Relaxed structures from a DFT study of a Si dangling bond (backed by three O) near the interface of SiO2 on Si(001) (model 3)

They can include metastable forms and reference structures, such as a clean host or a free molecule. Learned potentials proposed many of the starting structures, and made any amorphous part.

A reaction's end (H7O70Si133, net moment 1 μB), relaxed in r2SCAN:
210
Lattice="10.8886 0 0 0 10.8886 0 0.5359 0.1607 30.0152" pbc="T T T"
O 2.813 8.195 0.138
O 8.323 2.71 0.234
Si 4.401 4.123 0.635
Si 1.655 7.107 0.595
Si 3.934 9.316 0.614
Si 1.292 1.29 0.71
Si 9.144 9.108 0.738
Si 7.25 1.568 0.762
Si 9.438 3.779 0.821
Si 7.457 7.383 0.761
Si 2.816 5.419 1.845
Si 5.58 8.213 1.935
Si 2.837 0.038 1.962
Si 5.682 2.781 2.05
Si 8.33 5.524 1.961
Si 0.095 8.215 1.963
Si 8.301 10.852 2.09
Si 0.045 2.62 2.168
Si 4.234 1.392 3.322
Si 1.49 4.09 3.317
Si 4.224 6.768 3.258
Si 1.462 9.573 3.342
Si 6.991 4.169 3.395
Si 9.72 6.795 3.372
Si 6.844 9.569 3.403
Si 9.633 1.271 3.515
Si 2.857 8.159 4.634
Si 2.861 2.743 4.688
Si 0.167 5.437 4.734
Si 5.562 5.474 4.718
Si 8.283 8.172 4.686
Si 5.537 0.046 4.761
Si 8.298 2.743 4.758
Si 0.15 10.852 4.812
Si 1.509 1.38 6.089
Si 6.92 1.397 6.109
Si 4.215 4.098 6.073
Si 9.686 4.08 6.099
Si 1.525 6.819 6.064
Si 6.934 6.827 6.08
Si 4.18 9.523 6.061
Si 9.636 9.499 6.108
Si 8.302 5.446 7.428
Si 2.868 5.461 7.446
Si 0.135 8.148 7.436
Si 5.564 8.19 7.435
Si 2.843 10.888 7.44
Si 0.145 2.72 7.465
Si 5.567 2.752 7.455
Si 8.291 10.902 7.451
Si 4.205 1.376 8.785
Si 9.657 1.363 8.83
Si 1.511 4.085 8.807
Si 6.948 4.098 8.812
Si 4.225 6.823 8.822
Si 9.672 6.787 8.795
Si 1.477 9.527 8.8
Si 6.915 9.552 8.808
Si 8.291 8.155 10.12
Si 2.876 2.73 10.17
Si 8.294 2.734 10.192
Si 11.03 5.426 10.158
Si 5.599 5.458 10.175
Si 2.844 8.187 10.175
Si 5.55 10.933 10.156
Si 11.021 10.878 10.179
Si 1.52 1.356 11.52
Si 6.882 1.399 11.547
Si 4.249 4.091 11.539
Si 9.681 4.089 11.549
Si 1.503 6.774 11.519
Si 6.966 6.816 11.535
Si 9.627 9.495 11.494
Si 4.194 9.589 11.525
Si 10.961 8.087 12.834
Si 5.584 8.223 12.819
Si 8.219 10.843 12.811
Si 11.063 2.709 12.867
Si 2.91 5.452 12.895
Si 8.326 5.455 12.925
Si 5.568 2.776 12.988
Si 2.854 10.926 12.951
Si 9.604 1.31 14.074
Si 1.432 9.434 14.131
Si 1.567 4.056 14.236
Si 4.284 6.892 14.209
Si 6.975 4.159 14.349
Si 9.667 6.79 14.34
Si 6.894 9.525 14.26
Si 4.207 1.413 14.383
Si 10.888 10.748 15.395
Si 8.387 2.675 15.537
Si 2.816 8.176 15.525
Si 11.105 5.388 15.604
Si 5.768 5.759 15.657
Si 8.268 8.194 15.653
Si 5.589 10.907 15.676
Si 3.053 2.974 15.765
O 1.071 0.881 16.104
Si 10.117 3.639 16.799
Si 7.274 1.151 16.929
Si 4.221 4.631 16.875
Si 1.793 6.566 16.901
Si 4.005 9.641 16.885
Si 9.41 9.755 16.922
Si 0.832 1.999 17.253
O 2.346 2.602 17.258
Si 6.912 7.131 17.261
O 3.016 5.61 17.435
O 8.353 10.908 17.447
H 3.097 10.572 17.613
O 6.756 1.999 18.225
O 5.016 4.012 18.155
H 9.709 4.016 18.164
O 1.078 7.213 18.215
O 9.996 8.999 18.259
Si 5.369 8.535 18.377
O 0.334 1.195 18.568
Si 6.313 3.405 18.891
O 7.555 4.458 18.923
O 9.56 6.434 18.952
Si 10.62 7.672 18.969
Si 7.983 6.026 19.138
O 5.991 9.799 19.25
O 4.725 7.513 19.501
Si 10.923 1.188 20.152
O 5.849 3.104 20.392
O 9.328 1.111 20.489
O 11.041 8.092 20.474
O 0.656 2.545 20.735
O 7.722 6.335 20.729
Si 5.654 10.364 20.738
O 4.682 0.763 20.78
O 0.71 10.729 20.768
O 3.258 2.92 21.001
Si 4.528 7.636 21.111
Si 4.726 2.317 21.236
O 1.579 4.905 21.433
Si 10.947 9.397 21.427
O 7.044 10.828 21.396
O 3.006 7.224 21.468
O 4.902 9.161 21.535
Si 8.601 0.209 21.638
Si 1.795 3.29 21.593
O 9.37 9.675 21.693
O 5.479 6.624 21.924
Si 6.982 6.095 22.16
Si 2.326 6.031 22.324
O 6.991 4.534 22.614
O 5.215 2.514 22.77
O 0.812 9.128 22.828
O 8.761 0.965 23.05
O 1.6 2.756 23.108
O 3.483 5.218 23.112
O 1.349 6.643 23.448
O 7.611 6.956 23.381
Si 6.214 3.494 23.596
H 2.024 3.228 23.835
Si 0.628 7.989 23.964
O 9.966 7.66 24.134
O 7.229 2.567 24.443
Si 8.103 1.206 24.498
O 5.362 4.372 24.66
Si 3.932 5.111 24.652
Si 8.542 7.198 24.682
O 7.199 10.8 24.907
H 2.31 0.274 25.014
H 4.559 1.501 25.136
O 2.767 4.19 25.317
O 4.034 6.573 25.318
O 1.208 8.486 25.372
O 9.331 1.43 25.528
O 8.696 5.804 25.512
O 2.816 10.598 25.603
O 7.989 8.376 25.658
O 5.468 8.804 25.698
Si 6.896 9.553 25.909
O 0.758 2.689 26.153
Si 4.537 7.672 26.401
Si 2.077 9.392 26.391
Si 10.156 2.24 26.649
Si 2.032 3.572 26.618
O 9.351 3.613 26.986
Si 8.949 5.19 26.989
O 3.246 8.442 27.009
O 3.096 2.626 27.373
O 5.264 4.16 27.42
O 6.928 10.185 27.408
O 5.37 6.841 27.531
O 1.093 9.97 27.539
O 1.61 4.805 27.562
O 5.376 1.454 27.749
O 10.158 6.037 27.694
O 7.58 5.362 27.824
O 10.357 1.201 27.884
Si 4.56 2.82 28.023
Si 5.997 5.454 28.096
Si 6.152 0.228 28.483
Si 0.563 5.539 28.546
Si 11.03 10.772 28.569
O 9.922 9.748 29.176
O 1.365 6.736 29.281
H 7.707 7.303 29.343
O 5.101 10.183 29.29
O 7.218 0.916 29.479
O 4.422 3.111 29.612
O 10.912 4.449 29.602
H 2.347 2.4 29.739
O 5.749 5.37 29.704
O 0.971 0.336 29.877

A reaction's end (H7O70Si133, net moment 1 μB), relaxed in r2SCAN:
210
Lattice="10.8886 0 0 0 10.8886 0 0.5359 0.1607 30.0152" pbc="T T T"
O 8.322 2.719 0.238
O 2.819 8.202 0.152
Si 4.397 4.119 0.627
Si 1.658 7.118 0.605
Si 3.939 9.325 0.62
Si 1.295 1.29 0.701
Si 9.149 9.118 0.734
Si 7.25 1.577 0.763
Si 9.439 3.787 0.821
Si 7.46 7.393 0.761
Si 2.817 5.42 1.843
Si 5.583 8.218 1.937
Si 2.838 0.046 1.964
Si 5.678 2.784 2.049
Si 8.33 5.532 1.96
Si 0.095 8.225 1.968
Si 8.3 10.857 2.089
Si 0.047 2.621 2.162
Si 4.234 1.397 3.325
Si 1.489 4.092 3.314
Si 4.224 6.771 3.256
Si 1.463 9.582 3.344
Si 6.988 4.176 3.392
Si 9.72 6.802 3.372
Si 6.845 9.575 3.404
Si 9.633 1.277 3.512
Si 2.857 8.162 4.631
Si 2.859 2.747 4.688
Si 0.166 5.44 4.731
Si 5.561 5.478 4.717
Si 8.283 8.176 4.687
Si 5.537 0.05 4.761
Si 8.296 2.748 4.754
Si 0.148 10.858 4.812
Si 1.507 1.385 6.089
Si 6.92 1.401 6.107
Si 4.213 4.103 6.072
Si 9.684 4.084 6.096
Si 1.524 6.822 6.061
Si 6.933 6.832 6.079
Si 4.179 9.526 6.06
Si 9.635 9.504 6.107
Si 8.3 5.449 7.426
Si 2.865 5.465 7.444
Si 0.134 8.151 7.433
Si 5.562 8.193 7.435
Si 2.841 10.891 7.439
Si 8.289 10.906 7.449
Si 0.142 2.724 7.464
Si 5.565 2.755 7.453
Si 4.203 1.379 8.784
Si 9.655 1.366 8.828
Si 1.509 4.088 8.806
Si 6.946 4.101 8.81
Si 4.223 6.826 8.821
Si 9.67 6.79 8.793
Si 1.474 9.529 8.798
Si 6.914 9.556 8.807
Si 8.289 8.157 10.119
Si 2.873 2.732 10.169
Si 8.29 2.736 10.19
Si 11.027 5.429 10.156
Si 5.596 5.46 10.174
Si 2.841 8.189 10.173
Si 5.548 10.936 10.155
Si 11.018 10.88 10.178
Si 1.517 1.357 11.518
Si 6.88 1.401 11.547
Si 4.246 4.092 11.538
Si 9.677 4.091 11.546
Si 1.501 6.777 11.517
Si 6.963 6.818 11.533
Si 9.624 9.497 11.494
Si 4.191 9.591 11.522
Si 10.959 8.089 12.834
Si 5.579 8.225 12.815
Si 8.217 10.846 12.813
Si 11.058 2.71 12.863
Si 2.906 5.454 12.892
Si 8.322 5.455 12.921
Si 2.85 10.927 12.949
Si 5.565 2.776 12.987
Si 9.601 1.313 14.077
Si 1.43 9.438 14.131
Si 1.562 4.056 14.229
Si 4.279 6.895 14.205
Si 6.971 4.16 14.347
Si 9.663 6.79 14.335
Si 6.888 9.526 14.257
Si 4.204 1.411 14.382
Si 10.883 10.748 15.397
Si 8.379 2.675 15.54
Si 2.814 8.178 15.525
Si 11.1 5.386 15.598
Si 5.762 5.759 15.65
Si 8.259 8.191 15.646
Si 5.582 10.903 15.679
Si 3.046 2.975 15.758
O 1.065 0.868 16.127
Si 10.113 3.638 16.797
Si 7.266 1.149 16.932
Si 4.216 4.63 16.865
Si 1.79 6.562 16.892
Si 4.003 9.635 16.895
Si 9.399 9.752 16.912
Si 0.829 2.002 17.258
O 2.342 2.607 17.253
Si 6.906 7.128 17.255
O 3.013 5.61 17.43
O 8.349 10.907 17.445
H 3.096 10.567 17.622
O 5.008 4.003 18.142
O 6.746 1.988 18.234
H 9.711 4.017 18.164
O 1.071 7.207 18.205
O 9.987 8.992 18.248
Si 5.375 8.532 18.385
O 0.341 1.222 18.592
Si 6.301 3.4 18.887
O 7.547 4.448 18.911
O 9.55 6.422 18.934
Si 10.607 7.661 18.949
Si 7.972 6.016 19.126
O 6.003 9.798 19.252
O 4.753 7.508 19.521
Si 10.913 1.191 20.169
O 5.828 3.12 20.391
O 9.319 1.111 20.499
O 11.021 8.078 20.458
O 7.714 6.322 20.717
Si 5.656 10.375 20.733
O 4.679 0.769 20.758
O 0.636 2.538 20.791
O 0.694 10.723 20.775
O 3.238 2.902 21.013
Si 4.548 7.649 21.128
Si 4.717 2.317 21.235
O 1.597 4.926 21.392
Si 10.922 9.379 21.406
O 7.035 10.847 21.405
O 3.022 7.242 21.476
O 4.9 9.181 21.539
Si 1.788 3.316 21.596
Si 8.594 0.21 21.651
O 9.351 9.665 21.687
O 5.505 6.662 21.965
Si 7.003 6.098 22.165
Si 2.33 6.042 22.309
O 6.979 4.537 22.617
O 5.2 2.507 22.769
O 0.805 9.1 22.797
O 8.768 0.954 23.065
O 1.592 2.865 23.144
O 3.483 5.227 23.103
O 1.324 6.626 23.42
O 7.697 6.946 23.359
Si 6.203 3.487 23.591
H 2.026 3.379 23.84
H 1.197 10.702 23.817
Si 0.665 7.989 23.978
H 1.265 1.279 24.232
O 10.011 7.699 24.249
O 7.209 2.553 24.432
Si 8.098 1.203 24.511
O 1.141 0.388 24.59
Si 3.937 5.129 24.645
O 5.346 4.354 24.658
Si 8.566 7.196 24.704
O 7.193 10.794 24.913
O 2.751 4.237 25.314
O 4.071 6.588 25.3
O 1.377 8.519 25.303
O 8.699 5.794 25.521
O 9.296 1.456 25.555
O 7.953 8.355 25.663
O 5.44 8.836 25.723
Si 6.888 9.553 25.92
O 0.745 2.757 26.156
Si 4.543 7.667 26.42
Si 2.159 9.449 26.401
Si 2.04 3.598 26.622
Si 10.162 2.247 26.654
O 9.347 3.611 27.016
Si 8.967 5.188 27.002
O 3.245 8.379 27.069
O 3.121 2.631 27.328
O 5.304 4.151 27.416
O 6.941 10.183 27.419
O 5.408 6.831 27.52
O 1.089 9.944 27.531
O 1.66 4.814 27.605
O 5.376 1.444 27.729
O 10.191 6.037 27.675
O 10.388 1.21 27.883
O 7.61 5.373 27.854
Si 4.575 2.819 28.007
Si 6.023 5.449 28.101
Si 6.157 0.231 28.483
Si 0.581 5.549 28.554
Si 11.044 10.768 28.557
O 9.923 9.761 29.175
O 1.36 6.753 29.298
H 7.704 7.317 29.344
O 5.106 10.191 29.296
O 7.215 0.934 29.476
O 4.423 3.11 29.595
O 10.91 4.462 29.604
H 2.347 2.402 29.73
O 5.752 5.367 29.705
O 0.99 0.325 29.869

A reaction's end (H7O70Si133, net moment 1 μB), relaxed in r2SCAN:
210
Lattice="10.8886 0 0 0 10.8886 0 0.5359 0.1607 30.0152" pbc="T T T"
Si 1.766 0.989 0.114
H 1.464 2.431 0.052
O 8.364 2.697 0.248
O 2.845 8.187 0.161
Si 4.375 4.098 0.63
Si 1.675 7.104 0.603
Si 9.135 9.088 0.739
Si 3.989 9.278 0.665
Si 7.278 1.564 0.759
Si 9.48 3.762 0.829
Si 7.465 7.355 0.778
Si 2.823 5.414 1.86
Si 2.851 0.023 1.967
Si 5.688 2.769 2.031
Si 8.352 5.502 1.971
Si 0.097 8.208 1.956
Si 5.61 8.174 1.981
Si 8.308 10.838 2.091
Si 10.924 2.685 2.266
Si 4.242 1.392 3.315
Si 4.228 6.75 3.284
Si 1.452 9.575 3.331
Si 1.51 4.109 3.357
Si 6.995 4.154 3.39
Si 9.731 6.791 3.378
Si 6.859 9.566 3.422
Si 9.645 1.251 3.516
Si 2.856 8.164 4.633
Si 2.878 2.739 4.699
Si 5.574 5.455 4.73
Si 8.297 8.167 4.699
Si 5.538 0.045 4.764
Si 8.302 2.733 4.756
Si 0.175 5.452 4.761
Si 0.156 10.843 4.822
Si 1.516 1.376 6.092
Si 6.921 1.393 6.116
Si 4.225 4.09 6.09
Si 9.689 4.075 6.099
Si 1.531 6.833 6.082
Si 6.943 6.819 6.084
Si 4.182 9.521 6.063
Si 9.643 9.495 6.122
Si 8.307 5.438 7.434
Si 5.567 8.184 7.435
Si 2.847 10.885 7.446
Si 0.149 2.715 7.466
Si 5.572 2.745 7.47
Si 2.873 5.461 7.452
Si 0.14 8.152 7.455
Si 8.293 10.898 7.457
Si 4.205 1.371 8.794
Si 9.66 1.361 8.833
Si 1.513 4.082 8.809
Si 6.953 4.095 8.821
Si 4.23 6.821 8.828
Si 9.674 6.782 8.801
Si 1.481 9.53 8.814
Si 6.916 9.548 8.811
Si 8.29 8.15 10.124
Si 2.875 2.727 10.175
Si 8.297 2.731 10.198
Si 11.031 5.421 10.163
Si 5.601 5.455 10.182
Si 2.848 8.184 10.181
Si 5.551 10.927 10.161
Si 11.021 10.879 10.188
Si 1.519 1.357 11.528
Si 6.881 1.396 11.55
Si 4.248 4.088 11.543
Si 1.505 6.77 11.521
Si 6.966 6.814 11.541
Si 9.625 9.493 11.497
Si 4.195 9.586 11.532
Si 9.682 4.086 11.555
Si 10.96 8.084 12.833
Si 5.582 8.22 12.825
Si 8.215 10.84 12.814
Si 11.061 2.708 12.875
Si 2.909 5.449 12.898
Si 8.325 5.452 12.929
Si 5.567 2.772 12.991
Si 2.852 10.924 12.956
Si 9.596 1.31 14.077
Si 1.429 9.431 14.131
Si 1.565 4.056 14.24
Si 4.28 6.889 14.213
Si 9.667 6.79 14.339
Si 6.89 9.524 14.263
Si 4.205 1.411 14.388
Si 6.971 4.157 14.352
Si 10.885 10.748 15.39
Si 8.379 2.674 15.543
Si 2.81 8.172 15.527
Si 11.103 5.389 15.605
Si 5.765 5.756 15.658
Si 8.268 8.195 15.65
Si 5.583 10.902 15.683
Si 3.049 2.973 15.77
O 1.072 0.887 16.085
Si 10.113 3.641 16.796
Si 7.266 1.148 16.936
Si 4.217 4.631 16.878
Si 1.789 6.564 16.905
Si 3.999 9.63 16.89
Si 9.408 9.759 16.919
Si 0.825 1.998 17.24
O 2.339 2.598 17.261
Si 6.915 7.129 17.258
O 3.014 5.611 17.44
O 8.348 10.907 17.449
H 3.094 10.56 17.624
O 6.745 1.99 18.236
O 5.011 4.008 18.157
H 9.716 4.016 18.166
O 1.073 7.21 18.218
O 9.99 8.996 18.252
Si 5.377 8.533 18.378
O 11.192 1.179 18.538
Si 6.309 3.403 18.893
O 7.555 4.449 18.909
O 9.555 6.435 18.96
Si 10.613 7.674 18.967
Si 7.978 6.018 19.133
O 5.988 9.814 19.233
O 4.769 7.511 19.524
Si 10.909 1.212 20.125
O 5.844 3.121 20.4
O 9.318 1.153 20.486
O 11.032 8.11 20.468
O 4.658 0.785 20.743
O 0.655 2.588 20.653
O 7.701 6.311 20.723
Si 5.644 10.396 20.711
O 0.692 10.758 20.754
O 3.245 2.949 20.99
Si 4.55 7.665 21.127
Si 4.705 2.333 21.224
O 1.583 4.954 21.362
Si 10.927 9.424 21.409
O 7.027 10.877 21.368
Si 1.77 3.336 21.542
O 3.021 7.264 21.464
O 4.901 9.202 21.531
Si 8.585 0.24 21.62
O 9.346 9.7 21.66
O 5.504 6.688 21.982
Si 6.992 6.098 22.171
Si 2.314 6.063 22.286
O 6.95 4.54 22.633
O 5.181 2.5 22.768
O 0.782 9.156 22.809
O 8.729 0.972 23.045
O 1.507 2.823 23.047
O 3.466 5.247 23.08
O 1.314 6.665 23.395
O 7.707 6.936 23.361
Si 6.171 3.485 23.598
H 1.947 3.24 23.796
Si 0.656 8.027 23.957
O 10.008 7.723 24.265
O 7.175 2.55 24.449
Si 8.071 1.204 24.494
Si 3.893 5.123 24.624
O 5.302 4.345 24.661
Si 8.57 7.193 24.705
O 7.168 10.788 24.902
H 3.54 10.631 25.233
O 2.699 4.231 25.271
O 4.036 6.579 25.3
O 1.371 8.528 25.296
O 9.297 1.44 25.516
O 8.711 5.796 25.529
O 7.93 8.344 25.66
O 5.413 8.836 25.728
O 2.803 10.727 25.838
Si 6.875 9.546 25.915
O 0.733 2.707 26.158
Si 4.529 7.643 26.42
Si 2.118 9.39 26.439
Si 10.139 2.229 26.639
Si 2.02 3.581 26.587
O 9.336 3.598 27.006
Si 8.965 5.18 27.007
O 3.237 8.374 27.067
O 3.126 2.65 27.289
O 5.325 4.107 27.435
O 6.942 10.178 27.409
O 5.391 6.801 27.512
O 1.047 9.902 27.532
O 1.637 4.801 27.569
O 10.183 6.023 27.701
O 10.331 1.158 27.846
O 5.362 1.415 27.77
O 7.605 5.368 27.854
Si 4.554 2.794 28.015
Si 6.018 5.422 28.102
Si 6.181 0.212 28.502
Si 10.983 10.729 28.545
Si 0.591 5.533 28.552
H 3.166 0.778 28.986
O 9.875 9.719 29.17
O 1.392 6.733 29.286
H 7.684 7.29 29.365
O 5.205 10.13 29.355
O 7.26 0.94 29.454
O 4.344 3.103 29.603
O 10.943 4.446 29.612
O 5.733 5.341 29.703
O 0.907 0.324 29.86

A reaction's end (H7O70Si133, net moment 1 μB), relaxed in HSE06:
210
Lattice="10.8886 0 0 0 10.8886 0 0.5359 0.1607 30.0152" pbc="T T T"
O 2.825 8.194 0.185
O 8.317 2.719 0.274
Si 4.405 4.125 0.641
Si 1.666 7.11 0.632
Si 3.943 9.317 0.649
Si 1.3 1.279 0.718
Si 7.249 1.574 0.787
Si 7.472 7.392 0.799
Si 9.16 9.12 0.76
Si 9.437 3.783 0.851
Si 2.829 5.421 1.867
Si 2.832 0.032 1.988
Si 8.333 5.527 1.993
Si 0.1 8.218 1.99
Si 5.588 8.214 1.963
Si 5.674 2.781 2.066
Si 8.303 10.855 2.11
Si 0.051 2.612 2.177
Si 4.23 1.391 3.339
Si 1.494 4.086 3.326
Si 4.23 6.769 3.279
Si 6.985 4.171 3.411
Si 9.724 6.798 3.393
Si 1.462 9.573 3.367
Si 6.849 9.573 3.422
Si 9.635 1.274 3.529
Si 2.859 8.157 4.648
Si 2.86 2.743 4.7
Si 0.172 5.434 4.742
Si 5.563 5.474 4.735
Si 8.285 8.173 4.7
Si 5.537 0.048 4.772
Si 8.296 2.744 4.765
Si 0.148 10.854 4.827
Si 1.507 1.382 6.098
Si 6.92 1.398 6.115
Si 4.212 4.099 6.082
Si 9.686 4.081 6.102
Si 1.526 6.816 6.072
Si 6.935 6.829 6.089
Si 4.18 9.524 6.069
Si 9.634 9.5 6.117
Si 8.302 5.445 7.429
Si 0.134 8.146 7.436
Si 5.562 8.19 7.439
Si 2.842 10.888 7.443
Si 0.141 2.721 7.468
Si 5.565 2.752 7.456
Si 2.866 5.46 7.451
Si 8.288 10.902 7.453
Si 4.203 1.376 8.783
Si 9.653 1.363 8.828
Si 1.508 4.085 8.806
Si 6.946 4.097 8.809
Si 4.222 6.823 8.822
Si 9.67 6.787 8.792
Si 1.474 9.526 8.796
Si 6.913 9.553 8.808
Si 8.288 8.154 10.112
Si 2.872 2.729 10.162
Si 8.288 2.732 10.186
Si 11.026 5.428 10.152
Si 5.597 5.457 10.167
Si 2.838 8.186 10.169
Si 5.547 10.934 10.152
Si 11.016 10.876 10.17
Si 1.516 1.353 11.505
Si 6.878 1.398 11.542
Si 4.245 4.089 11.526
Si 9.674 4.09 11.534
Si 1.498 6.775 11.512
Si 6.961 6.816 11.522
Si 9.624 9.495 11.484
Si 4.187 9.589 11.512
Si 11.056 2.708 12.842
Si 10.956 8.09 12.823
Si 5.574 8.222 12.799
Si 8.216 10.839 12.8
Si 2.907 5.451 12.878
Si 8.318 5.453 12.905
Si 2.848 10.925 12.935
Si 5.56 2.774 12.974
Si 9.603 1.312 14.054
Si 1.429 9.44 14.119
Si 1.557 4.053 14.205
Si 4.277 6.893 14.189
Si 6.881 9.52 14.239
Si 6.965 4.161 14.326
Si 9.655 6.79 14.316
Si 4.198 1.408 14.366
Si 10.874 10.746 15.378
Si 8.375 2.674 15.505
Si 2.814 8.175 15.506
Si 11.098 5.385 15.563
Si 5.757 5.757 15.634
Si 8.239 8.178 15.628
Si 3.033 2.971 15.735
Si 5.579 10.9 15.656
O 1.04 0.848 16.144
Si 10.104 3.643 16.755
Si 4.205 4.625 16.839
Si 7.263 1.15 16.898
Si 1.783 6.557 16.864
Si 4.005 9.63 16.875
Si 9.381 9.743 16.876
Si 0.814 2.01 17.245
O 2.326 2.606 17.224
Si 6.895 7.12 17.248
O 3.004 5.605 17.398
O 8.341 10.906 17.406
H 3.098 10.563 17.595
O 5.007 4.004 18.111
H 9.689 4.04 18.112
O 6.745 1.999 18.192
O 1.052 7.195 18.171
O 9.978 8.982 18.202
Si 5.367 8.531 18.376
O 11.212 1.274 18.599
Si 6.294 3.399 18.86
O 7.537 4.448 18.899
O 9.539 6.429 18.931
Si 10.599 7.664 18.921
Si 7.968 6.011 19.123
O 5.989 9.798 19.239
O 4.749 7.515 19.518
Si 10.906 1.218 20.174
O 5.814 3.109 20.358
O 11.025 8.104 20.417
O 9.317 1.139 20.517
O 4.671 0.765 20.746
O 7.716 6.304 20.715
Si 5.652 10.376 20.718
O 0.634 2.554 20.809
O 0.686 10.742 20.757
O 3.234 2.9 21.014
Si 4.555 7.655 21.124
Si 4.713 2.312 21.217
O 1.611 4.936 21.397
Si 10.916 9.394 21.376
O 7.034 10.853 21.377
O 3.033 7.247 21.479
O 4.905 9.186 21.532
Si 8.588 0.213 21.642
Si 1.793 3.328 21.602
O 9.345 9.672 21.648
O 5.52 6.677 21.96
Si 7.009 6.097 22.165
Si 2.333 6.057 22.314
O 6.961 4.54 22.621
O 5.207 2.5 22.745
O 0.785 9.113 22.772
O 8.749 0.92 23.073
O 3.475 5.25 23.123
O 1.602 2.886 23.15
O 1.311 6.649 23.402
O 7.713 6.932 23.361
Si 6.192 3.478 23.583
H 2.012 3.414 23.846
H 1.262 10.709 23.772
Si 0.657 8.012 23.962
H 1.362 1.289 24.161
O 10.009 7.725 24.255
O 7.204 2.546 24.416
O 1.253 0.405 24.534
Si 8.092 1.2 24.515
O 5.322 4.32 24.656
Si 3.932 5.125 24.659
Si 8.571 7.205 24.708
O 7.187 10.805 24.948
O 2.735 4.253 25.332
O 4.098 6.576 25.318
O 1.384 8.542 25.276
O 9.301 1.474 25.54
O 8.722 5.814 25.536
O 7.942 8.362 25.657
O 5.436 8.836 25.757
Si 6.881 9.556 25.942
O 0.747 2.755 26.184
Si 4.541 7.659 26.44
Si 2.153 9.445 26.401
Si 2.04 3.6 26.64
Si 10.158 2.249 26.656
O 9.347 3.615 27.016
Si 8.975 5.194 27.012
O 3.227 8.362 27.063
O 3.134 2.646 27.337
O 5.327 4.145 27.435
O 6.932 10.182 27.443
O 5.395 6.825 27.547
O 1.071 9.935 27.522
O 1.655 4.803 27.634
O 10.198 6.029 27.701
O 5.37 1.443 27.768
O 10.368 1.194 27.872
O 7.615 5.389 27.853
Si 4.581 2.826 28.025
Si 6.032 5.449 28.116
Si 6.156 0.229 28.512
Si 0.582 5.54 28.583
Si 11.041 10.766 28.556
O 9.937 9.761 29.204
O 1.368 6.734 29.332
O 5.114 10.19 29.333
H 7.721 7.305 29.384
O 7.213 0.932 29.503
O 4.415 3.132 29.607
O 10.902 4.464 29.635
O 5.771 5.363 29.72
O 1.003 0.344 29.847
H 2.391 2.399 29.779
